Relaxed structures from a DFT study of the (10-13) twin boundary in WC-type MoP

They can include metastable forms and reference structures, such as a clean host or a free molecule. Learned potentials proposed many of the starting structures, and made any amorphous part.

One form of the boundary (MoP), relaxed in r2SCAN:
{"group": "Cmc2_1", "cell": {"a": 3.235, "b": 17.975, "c": 26.571}, "sites": [["Mo", "4a", 0, 0.0458, 0.3162], ["Mo", "4a", 0, 0.0477, 0.4144], ["Mo", "4a", 0, 0.1158, 0.5223], ["Mo", "4a", 0, 0.1166, 0.2098], ["Mo", "4a", 0, 0.1769, 0.6346], ["Mo", "4a", 0, 0.1793, 0.0973], ["Mo", "4a", 0, 0.2384, 0.7484], ["Mo", "4a", 0, 0.2432, 0.9844], ["Mo", "4a", 0, 0.2959, 0.8647], ["Mo", "4a", 0, 0.4055, 0.4477], ["Mo", "4a", 0, 0.4125, 0.2821], ["Mo", "4a", 0, 0.4661, 0.5599], ["Mo", "4a", 0, 0.4695, 0.1701], ["P", "4a", 0, 0.0158, 0.7377], ["P", "4a", 0, 0.0511, 0.1281], ["P", "4a", 0, 0.1139, 0.0164], ["P", "4a", 0, 0.1744, 0.9073], ["P", "4a", 0, 0.1786, 0.436], ["P", "4a", 0, 0.242, 0.5532], ["P", "4a", 0, 0.2864, 0.3173], ["P", "4a", 0, 0.3043, 0.6669], ["P", "4a", 0, 0.3406, 0.2028], ["P", "4a", 0, 0.3652, 0.7811], ["P", "4a", 0, 0.4034, 0.0902], ["P", "4a", 0, 0.4654, 0.9809], ["P", "4a", 0, 0.4673, 0.3656]]}

One form of the boundary (MoP), relaxed in r2SCAN:
{"group": "Cmc2_1", "cell": {"a": 3.235, "b": 17.975, "c": 24.262}, "sites": [["Mo", "4a", 0, 0.0773, 0.1841], ["Mo", "4a", 0, 0.0865, 0.3637], ["Mo", "4a", 0, 0.1456, 0.0663], ["Mo", "4a", 0, 0.1488, 0.4834], ["Mo", "4a", 0, 0.2059, 0.9415], ["Mo", "4a", 0, 0.2095, 0.6057], ["Mo", "4a", 0, 0.245, 0.2059], ["Mo", "4a", 0, 0.268, 0.8171], ["Mo", "4a", 0, 0.3734, 0.276], ["Mo", "4a", 0, 0.4345, 0.1473], ["Mo", "4a", 0, 0.437, 0.4029], ["Mo", "4a", 0, 0.4975, 0.0246], ["P", "4a", 0, 0.0146, 0.0973], ["P", "4a", 0, 0.0795, 0.9785], ["P", "4a", 0, 0.1406, 0.852], ["P", "4a", 0, 0.1486, 0.2727], ["P", "4a", 0, 0.1516, 0.7009], ["P", "4a", 0, 0.2152, 0.3931], ["P", "4a", 0, 0.2766, 0.5174], ["P", "4a", 0, 0.3307, 0.647], ["P", "4a", 0, 0.3682, 0.0581], ["P", "4a", 0, 0.433, 0.9367], ["P", "4a", 0, 0.4911, 0.8198], ["P", "4a", 0, 0.4957, 0.7315]]}

One form of the boundary (MoP), relaxed in r2SCAN:
{"group": "Cmc2_1", "cell": {"a": 3.235, "b": 17.975, "c": 25.094}, "sites": [["Mo", "4a", 0, 0.0259, 0.0229], ["Mo", "4a", 0, 0.0322, 0.6409], ["Mo", "4a", 0, 0.0886, 0.9052], ["Mo", "4a", 0, 0.1658, 0.7878], ["Mo", "4a", 0, 0.2095, 0.3304], ["Mo", "4a", 0, 0.2515, 0.2189], ["Mo", "4a", 0, 0.2637, 0.4471], ["Mo", "4a", 0, 0.3211, 0.1057], ["Mo", "4a", 0, 0.3282, 0.5643], ["Mo", "4a", 0, 0.382, 0.9849], ["Mo", "4a", 0, 0.3958, 0.6828], ["Mo", "4a", 0, 0.448, 0.8647], ["P", "4a", 0, 0.0225, 0.8097], ["P", "4a", 0, 0.0237, 0.2251], ["P", "4a", 0, 0.038, 0.4363], ["P", "4a", 0, 0.1036, 0.5577], ["P", "4a", 0, 0.1541, 0.6863], ["P", "4a", 0, 0.1909, 0.1348], ["P", "4a", 0, 0.2545, 0.0196], ["P", "4a", 0, 0.3185, 0.9002], ["P", "4a", 0, 0.3334, 0.3598], ["P", "4a", 0, 0.335, 0.7677], ["P", "4a", 0, 0.3927, 0.4774], ["P", "4a", 0, 0.4589, 0.5951]]}

The cleaved cell (26 Mo and 26 P atoms), relaxed in r2SCAN:
52
Lattice="3.2352 0 0 -1.6176 8.9873 0 0 0 39.5712" pbc="T T F"
P 0.002 2.148 6.166
Mo 1.619 3.554 7.282
P 1.619 5.973 7.949
Mo 0.002 0.977 8.233
P 0.002 3.262 8.998
Mo 0.002 7.328 9.189
P 1.619 0.65 9.919
Mo 1.619 4.721 10.152
P 1.619 7.015 10.969
Mo 0.002 2.091 11.161
P 0.002 4.413 11.959
Mo 0.002 8.478 12.129
P 1.619 1.804 12.95
Mo 1.619 5.836 13.142
P 1.619 8.147 13.941
Mo 0.002 3.252 14.128
P 0.002 5.55 14.979
Mo 1.619 0.623 15.075
P 1.619 2.942 15.943
Mo 1.619 6.971 16.121
P 0.002 0.361 16.868
Mo 0.002 4.367 17.148
Mo 1.619 1.651 18.048
P 0.002 6.646 18.019
P 1.619 3.919 18.978
Mo 1.619 8.242 18.95
Mo 0.002 5.396 20.242
P 1.619 0.663 20.269
P 0.002 3.209 21.375
Mo 1.619 8.203 21.559
P 1.619 5.849 22.135
Mo 1.619 1.778 22.458
P 0.002 8.443 23.327
Mo 0.002 4.438 23.425
P 0.002 2.114 24.286
Mo 1.619 6.972 24.413
P 1.619 4.699 25.256
Mo 1.619 0.677 25.445
P 0.002 7.314 26.218
Mo 0.002 3.282 26.429
P 0.002 0.967 27.274
Mo 1.619 5.874 27.389
P 1.619 3.569 28.297
Mo 0.002 8.461 28.363
P 0.002 6.122 29.232
Mo 0.002 2.142 29.433
P 1.619 8.713 30.194
Mo 1.619 4.796 30.348
P 1.619 2.576 31.342
Mo 0.002 7.376 31.31
Mo 0.002 0.802 32.218
P 0.002 8.49 33.405

The cleaved cell (26 Mo and 26 P atoms), relaxed in r2SCAN:
52
Lattice="3.2352 0 0 -1.6176 8.9873 0 0 0 39.5712" pbc="T T F"
P 1.619 5.939 6.549
P 0.002 3.205 7.412
Mo 0.002 7.217 7.745
P 1.619 0.58 8.428
Mo 1.619 4.64 8.601
P 1.619 6.952 9.494
Mo 0.002 2.016 9.568
P 0.002 4.34 10.439
Mo 0.002 8.402 10.619
P 1.619 1.721 11.389
Mo 1.619 5.757 11.616
P 1.619 8.068 12.428
Mo 0.002 3.15 12.58
P 0.002 5.452 13.442
Mo 1.619 0.541 13.54
P 1.619 2.843 14.39
Mo 1.619 6.873 14.589
P 0.002 0.264 15.328
Mo 0.002 4.258 15.608
Mo 1.619 1.561 16.508
P 0.002 6.542 16.472
P 1.619 3.823 17.441
Mo 1.619 8.144 17.408
P 1.619 0.567 18.719
Mo 0.002 5.304 18.706
P 0.002 3.121 19.837
Mo 1.619 8.108 20.017
P 1.619 5.759 20.606
Mo 1.619 1.68 20.904
P 0.002 8.344 21.781
Mo 0.002 4.359 21.886
P 0.002 2.036 22.725
Mo 1.619 6.893 22.89
P 1.619 4.632 23.727
Mo 1.619 0.586 23.875
P 0.002 7.239 24.704
Mo 0.002 3.213 24.877
P 0.002 0.885 25.655
Mo 1.619 5.821 25.893
P 1.619 3.536 26.719
Mo 0.002 8.43 26.838
P 0.002 6.15 27.731
Mo 0.002 2.04 27.795
P 1.619 8.645 28.652
Mo 1.619 4.757 28.914
P 1.619 2.432 29.524
Mo 0.002 7.419 29.912
Mo 0.002 0.937 30.692
P 0.002 5.104 30.813
Mo 1.619 3.158 31.757
P 0.002 8.714 32.137
Mo 0.002 1.687 33.023
